Relaxed point defects in Pd2Te (Pnma)

Each is one defect in a periodic cell, named by the atoms that it adds and removes. Nearby atoms may have rearranged, and its site needn't be the most stable one. Unless it was free, the lattice is the bulk crystal's, which may come from another functional.

One interstitial Cl atom (ClPd48Te24), relaxed in r2SCAN with the lattice free:
73
Lattice="-8.8311 -0.0251 -6.6236 17.7032 -0.0089 -0.055 0.0093 -11.8321 -0.0535" pbc="T T T"
Pd -3.254 -8.67 -6.56
Pd -3.225 -1.072 -6.637
Pd 5.647 -1.289 -6.476
Pd 9.555 -10.82 -5.828
Pd 9.516 -7.149 -5.688
Pd 0.762 -3.044 -5.671
Pd 0.89 -10.634 -5.592
Pd 9.711 -3.265 -5.606
Pd 0.783 -6.407 -5.547
Te -0.807 -8.538 -5.319
Te -0.919 -0.914 -5.285
Te -6.126 -8.884 -5.201
Te 7.668 -5.122 -5.186
Te 7.928 -1.182 -5.214
Te 7.509 -9.075 -5.123
Te -1.334 -4.786 -5.064
Te 3.236 -9.094 -5.034
Te 3.188 -5.089 -4.958
Te -5.664 -4.906 -4.994
Te 3.372 -1.228 -4.855
Te -5.466 -1.075 -4.943
Cl -3.302 -10.191 -4.513
Pd 5.078 -7.087 -4.498
Pd -3.559 -6.468 -4.515
Pd 5.207 -3.304 -4.495
Pd 5.136 -10.913 -4.428
Pd -3.676 -3.089 -4.433
Pd 10.073 -1.153 -3.501
Pd 1.156 -0.906 -3.469
Pd 7.8 -11.18 -3.414
Pd -0.987 -10.67 -3.431
Pd 9.744 -9.093 -3.445
Pd 1.146 -8.64 -3.431
Pd 9.974 -5.258 -3.426
Pd 7.884 -3.17 -3.446
Pd -1.018 -2.752 -3.36
Pd 7.738 -7.058 -3.334
Pd -1.022 -6.797 -3.252
Pd 1.088 -4.723 -3.33
Pd 12.059 -7.571 -2.951
Pd 12.314 -10.355 -2.885
Pd 3.816 -8.974 -2.369
Pd 3.759 -4.92 -2.359
Pd 12.647 -4.855 -2.415
Pd 12.746 -1.26 -2.333
Pd 3.831 -0.949 -2.266
Te 14.462 -7.079 -1.929
Te 5.573 -6.902 -1.86
Te 5.746 -2.943 -1.908
Te 5.711 -10.799 -1.776
Te 1.247 -10.72 -1.774
Te 14.619 -3.131 -1.812
Te 10.239 -3.171 -1.72
Te 10.046 -11.091 -1.629
Te 14.66 -11.135 -1.634
Te 1.156 -6.75 -1.61
Te 1.192 -2.803 -1.566
Te 9.831 -7.104 -1.512
Pd 8.061 -9.253 -1.251
Pd 8.233 -1.412 -1.258
Pd -0.692 -0.758 -1.187
Pd -0.746 -8.892 -1.101
Pd 8.224 -4.867 -1.12
Pd -0.698 -4.761 -1.112
Pd 12.299 -11.211 -0.156
Pd 3.406 -10.901 -0.185
Pd 14.213 -9.017 -0.161
Pd 12.156 -7.027 -0.151
Pd 3.371 -6.862 -0.179
Pd 5.507 -4.868 -0.17
Pd 3.421 -2.913 -0.178
Pd 14.34 -5.194 -0.111
Pd 12.302 -3.102 -0.094
